Relaxed structures: P-3m1 MgBr2(0001) on C2/m NiPS3(001)

9 cells of MgBr2(0001) on 2 of NiPS3(001), with [2-1-10] along [110]; the film is strained by +1.1% and +1.1% in the plane and −0.2% along its normal. The learned potential PET-MAD placed the film on the substrate, for up to three pairs of terminations. DFT then relaxed up to 6 Å on each side of the interface, with the rest of the substrate held and the rest of the film rigid, and the same atoms of each slab alone.

The interface (54 Br, 27 Mg, 32 Ni, 32 P and 96 S atoms), relaxed in r2SCAN+rVV10:
241
Lattice="5.8008 10.0412 0 -5.8008 10.0412 0 0 0 56" pbc="T T F"
S -0.463 2.51 7.535
S -0.392 5.814 7.543
S -3.363 7.531 7.535
S 2.437 7.531 7.535
S -0.392 9.248 7.543
S -3.292 10.835 7.543
S 2.509 10.835 7.543
S -0.463 12.552 7.535
S -3.292 14.268 7.543
S 2.509 14.268 7.543
S -0.392 15.855 7.543
S -0.392 19.289 7.543
P -1.381 7.531 7.986
P -4.281 12.552 7.986
P 1.52 12.552 7.986
P -1.381 17.572 7.986
Ni -1.388 4.181 9.065
Ni 1.512 5.86 9.065
Ni -4.288 9.202 9.065
Ni 1.512 9.202 9.065
Ni -1.388 10.88 9.065
Ni 4.413 10.88 9.065
Ni -1.388 14.223 9.065
Ni 1.512 15.901 9.065
P -1.395 7.531 10.144
P -4.296 12.552 10.144
P 1.505 12.552 10.144
P -1.395 17.572 10.144
S 0.516 4.227 10.587
S -2.385 5.814 10.587
S 0.587 7.531 10.595
S -2.385 9.248 10.587
S 3.416 9.248 10.587
S -5.285 10.835 10.587
S 0.516 10.835 10.587
S -2.313 12.552 10.595
S 3.488 12.552 10.595
S 0.516 14.268 10.587
S -2.385 15.855 10.587
S 0.587 17.572 10.595
S 1.45 2.51 13.864
S -1.379 4.227 13.872
S 1.521 5.814 13.872
S -1.45 7.531 13.864
S 4.35 7.531 13.864
S -4.279 9.248 13.872
S 1.521 9.248 13.872
S -1.379 10.835 13.872
S 4.422 10.835 13.872
S 1.45 12.552 13.864
S -1.379 14.268 13.872
S 1.521 15.855 13.872
P 0.532 7.531 14.315
P -2.368 12.552 14.315
P 3.433 12.552 14.315
P 0.532 17.572 14.315
Ni 0.525 4.181 15.394
Ni -2.376 5.86 15.394
Ni -2.376 9.202 15.394
Ni 3.425 9.202 15.394
Ni -5.276 10.88 15.394
Ni 0.525 10.88 15.394
Ni 0.525 14.223 15.394
Ni -2.376 15.901 15.394
P 0.517 7.531 16.474
P -2.383 12.552 16.474
P 3.418 12.552 16.474
P 0.518 17.572 16.474
S -0.4 2.51 16.924
S 2.429 4.227 16.916
S -0.472 5.814 16.916
S -3.301 7.531 16.924
S 2.5 7.531 16.924
S -0.472 9.248 16.916
S 5.329 9.248 16.916
S -3.372 10.835 16.916
S 2.429 10.835 16.916
S -0.4 12.552 16.924
S 2.429 14.268 16.916
S -0.472 15.855 16.916
S 0.534 4.227 20.202
S -2.367 5.814 20.202
S 0.462 7.531 20.194
S -2.367 9.248 20.202
S 3.434 9.248 20.202
S -5.267 10.835 20.202
S 0.534 10.835 20.202
S -2.438 12.552 20.194
S 3.363 12.552 20.194
S 0.534 14.268 20.202
S -2.367 15.856 20.202
S 0.462 17.572 20.194
P -0.455 2.51 20.645
P -3.356 7.531 20.645
P 2.445 7.531 20.645
P -0.455 12.552 20.645
Ni -0.463 5.86 21.724
Ni -0.463 9.202 21.724
Ni -3.363 10.88 21.724
Ni 2.438 10.88 21.724
Ni -3.363 14.223 21.724
Ni 2.438 14.223 21.724
Ni -0.463 15.901 21.724
Ni -0.463 19.243 21.724
P -0.47 2.51 22.803
P -3.37 7.531 22.803
P 2.43 7.531 22.803
P -0.47 12.552 22.803
S -1.459 4.227 23.246
S 1.441 5.814 23.246
S -4.359 9.248 23.246
S 1.441 9.248 23.246
S -1.459 10.835 23.246
S 4.342 10.835 23.246
S -1.459 14.268 23.246
S 1.441 15.855 23.246
S -1.388 7.531 23.254
S -4.288 12.552 23.254
S 1.513 12.552 23.254
S -1.388 17.572 23.254
S -0.529 2.511 26.523
S 2.447 4.233 26.529
S -0.451 5.81 26.528
S -3.431 7.532 26.522
S 2.37 7.531 26.524
S -0.451 9.252 26.527
S -3.354 10.829 26.529
S 2.447 10.831 26.53
S -0.532 12.55 26.521
S 2.448 14.272 26.53
S -0.45 15.851 26.526
S -0.451 19.292 26.528
P -1.443 7.532 26.969
P -4.342 12.552 26.971
P 1.455 12.552 26.972
P -1.443 17.57 26.97
Ni -1.448 4.179 28.054
Ni 1.446 5.861 28.056
Ni -4.355 9.201 28.056
Ni 1.449 9.204 28.055
Ni -1.45 10.877 28.053
Ni 4.351 10.881 28.052
Ni -1.45 14.224 28.051
Ni 1.45 15.902 28.055
P 1.451 2.512 29.133
P -1.454 7.532 29.131
P 4.348 7.527 29.132
P 1.443 12.553 29.134
S 0.452 0.796 29.581
S 0.454 4.228 29.586
S -2.441 5.808 29.572
S 3.346 5.81 29.575
S 0.529 7.538 29.589
S -2.455 9.248 29.576
S 3.359 9.249 29.571
S 0.452 10.832 29.585
S -2.363 12.549 29.578
S 3.426 12.55 29.584
S 0.452 14.276 29.579
S 0.53 17.569 29.594
Br -1.315 2.778 33.089
Br -3.268 6.125 33.091
Br 0.608 6.122 33.08
Br -5.191 9.465 33.084
Br -1.317 9.468 33.086
Br 2.533 9.474 33.095
Br -3.27 12.819 33.093
Br 0.612 12.813 33.078
Br -1.319 16.166 33.083
Mg 0.605 1.659 34.574
Mg -1.322 5.008 34.569
Mg 2.535 5.011 34.569
Mg -3.262 8.352 34.572
Mg 0.609 8.355 34.573
Mg 4.478 8.355 34.571
Mg -1.323 11.697 34.568
Mg 2.544 11.703 34.572
Mg 0.607 15.052 34.569
Br -1.326 13.931 36.045
Br 0.608 3.893 36.061
Br -1.323 7.238 36.054
Br 2.543 7.237 36.054
Br -3.258 10.583 36.051
Br 0.609 10.589 36.058
Br 4.477 10.585 36.055
Br 2.541 13.934 36.05
Br 0.606 17.279 36.061
Br -1.328 2.777 39.292
Br -3.261 6.124 39.292
Br 0.606 6.124 39.292
Br -5.195 9.471 39.292
Br -1.328 9.471 39.292
Br 2.54 9.471 39.292
Br -3.261 12.818 39.292
Br 0.606 12.818 39.292
Br -1.328 16.165 39.292
Mg 0.607 1.662 40.777
Mg -1.326 5.009 40.777
Mg 2.541 5.009 40.777
Mg -3.26 8.356 40.777
Mg 0.607 8.356 40.777
Mg 4.474 8.356 40.777
Mg -1.326 11.703 40.777
Mg 2.541 11.703 40.777
Mg 0.607 15.05 40.777
Br 0.608 3.893 42.262
Br -1.326 7.24 42.262
Br 2.541 7.24 42.262
Br -3.26 10.587 42.262
Br 0.608 10.587 42.262
Br 4.475 10.587 42.262
Br -1.326 13.934 42.262
Br 2.541 13.934 42.262
Br 0.607 17.281 42.262
Br -1.324 2.777 45.498
Br -3.258 6.124 45.498
Br 0.609 6.124 45.498
Br -5.191 9.471 45.498
Br -1.324 9.471 45.498
Br 2.543 9.471 45.498
Br -3.258 12.819 45.498
Br 0.609 12.819 45.498
Br -1.324 16.166 45.498
Mg 0.607 1.662 46.98
Mg -1.326 5.009 46.98
Mg 2.541 5.009 46.98
Mg -3.26 8.356 46.98
Mg 0.607 8.356 46.98
Mg 4.474 8.356 46.98
Mg -1.326 11.703 46.98
Mg 2.541 11.703 46.98
Mg 0.607 15.05 46.98
Br 0.61 3.894 48.472
Br -1.324 7.241 48.472
Br 2.544 7.241 48.472
Br -3.257 10.588 48.472
Br 0.61 10.588 48.472
Br 4.477 10.588 48.472
Br -1.323 13.935 48.472
Br 2.544 13.935 48.472
Br 0.61 17.282 48.472

The strained slab of P-3m1 MgBr2(0001) alone (54 Br and 27 Mg atoms), relaxed in r2SCAN+rVV10:
81
Lattice="5.8008 10.0412 0 -5.8008 10.0412 0 0 0 28.8" pbc="T T F"
Br -1.326 2.776 6.709
Br -3.261 6.124 6.708
Br 0.605 6.121 6.708
Br -5.196 9.47 6.707
Br -1.328 9.471 6.707
Br 2.54 9.47 6.707
Br -3.261 12.817 6.709
Br 0.605 12.817 6.707
Br -1.329 16.163 6.706
Mg 0.605 1.661 8.199
Mg -1.329 5.008 8.198
Mg 2.537 5.009 8.198
Mg -3.264 8.357 8.196
Mg 0.603 8.356 8.197
Mg 4.47 8.354 8.197
Mg -1.329 11.702 8.199
Mg 2.538 11.703 8.198
Mg 0.604 15.05 8.197
Br 0.607 3.891 9.681
Br -1.328 7.238 9.678
Br 2.538 7.238 9.678
Br -3.26 10.585 9.679
Br 0.606 10.584 9.682
Br 4.473 10.584 9.679
Br -1.327 13.933 9.678
Br 2.539 13.934 9.68
Br 0.606 17.28 9.678
Br -1.328 2.777 12.914
Br -3.262 6.124 12.914
Br 0.605 6.124 12.914
Br -5.195 9.471 12.914
Br -1.328 9.471 12.914
Br 2.539 9.471 12.914
Br -3.262 12.818 12.914
Br 0.605 12.818 12.914
Br -1.328 16.165 12.914
Mg 0.607 1.662 14.399
Mg -1.327 5.009 14.399
Mg 2.54 5.009 14.399
Mg -3.261 8.357 14.399
Mg 0.607 8.357 14.399
Mg 4.474 8.357 14.399
Mg -1.327 11.704 14.399
Mg 2.54 11.704 14.399
Mg 0.607 15.051 14.399
Br 0.607 3.893 15.883
Br -1.327 7.24 15.883
Br 2.541 7.24 15.883
Br -3.26 10.587 15.883
Br 0.607 10.587 15.883
Br 4.474 10.587 15.883
Br -1.327 13.934 15.883
Br 2.541 13.934 15.883
Br 0.607 17.281 15.883
Br -1.325 2.777 19.12
Br -3.259 6.124 19.12
Br 0.609 6.124 19.12
Br -5.192 9.472 19.12
Br -1.325 9.472 19.12
Br 2.542 9.472 19.12
Br -3.259 12.819 19.12
Br 0.609 12.819 19.12
Br -1.325 16.166 19.12
Mg 0.607 1.662 20.602
Mg -1.327 5.009 20.602
Mg 2.54 5.009 20.602
Mg -3.261 8.357 20.602
Mg 0.607 8.357 20.602
Mg 4.474 8.357 20.602
Mg -1.327 11.704 20.602
Mg 2.54 11.704 20.602
Mg 0.607 15.051 20.602
Br 0.61 3.894 22.094
Br -1.324 7.241 22.094
Br 2.543 7.241 22.094
Br -3.258 10.588 22.094
Br 0.61 10.588 22.094
Br 4.477 10.588 22.094
Br -1.324 13.935 22.094
Br 2.543 13.935 22.094
Br 0.61 17.282 22.094
